Relaxed structures from a DFT study of a 5-layer stack of BN in Ab Ca Ab Bc Cb stacking; sites lettered from the bottom, anions in capitals

They can include metastable forms, forms that only their symmetry keeps from distorting, and reference structures, such as a clean host or a free molecule. Many lattices were held, and may come from another functional.

A free-standing sheet (5 B and 5 N atoms), relaxed in r2SCAN+rVV10:
10
Lattice="2.1632 -1.2489 0 2.1632 1.2489 0 0 0 27" pbc="T T F"
N 0 0 6.959
B 1.442 0 6.96
B 0 0 10.234
N 2.884 0 10.234
N 0 0 13.496
B 1.442 0 13.496
N 1.442 0 16.76
B 2.884 0 16.761
B 1.442 0 20.048
N 2.884 0 20.05

A free-standing sheet (5 B and 5 N atoms), relaxed in rev-vdW-DF2:
10
Lattice="2.1726 -1.2544 0 2.1726 1.2544 0 0 0 27" pbc="T T F"
N 0 0 6.967
B 1.448 0 6.967
B 0 0 10.236
N 2.897 0 10.236
N 0 0 13.494
B 1.448 0 13.495
N 1.448 0 16.756
B 2.897 0 16.757
B 1.448 0 20.045
N 2.897 0 20.046

A free-standing sheet (5 B and 5 N atoms), relaxed in optB86b-vdW:
10
Lattice="2.1739 -1.2551 0 2.1739 1.2551 0 0 0 27" pbc="T T F"
N 0 0 6.992
B 1.449 0 6.992
B 0 0 10.248
N 2.899 0 10.247
N 0 0 13.494
B 1.449 0 13.495
N 1.449 0 16.745
B 2.899 0 16.746
B 1.449 0 20.02
N 2.899 0 20.021

A free-standing sheet (5 B and 5 N atoms), relaxed in LDA:
10
Lattice="2.156 -1.2447 0 2.156 1.2447 0 0 0 27" pbc="T T F"
N 0 0 7.039
B 1.437 0 7.041
B 0 0 10.263
N 2.875 0 10.263
N 0 0 13.492
B 1.437 0 13.493
N 1.437 0 16.726
B 2.875 0 16.727
B 1.437 0 19.978
N 2.875 0 19.98
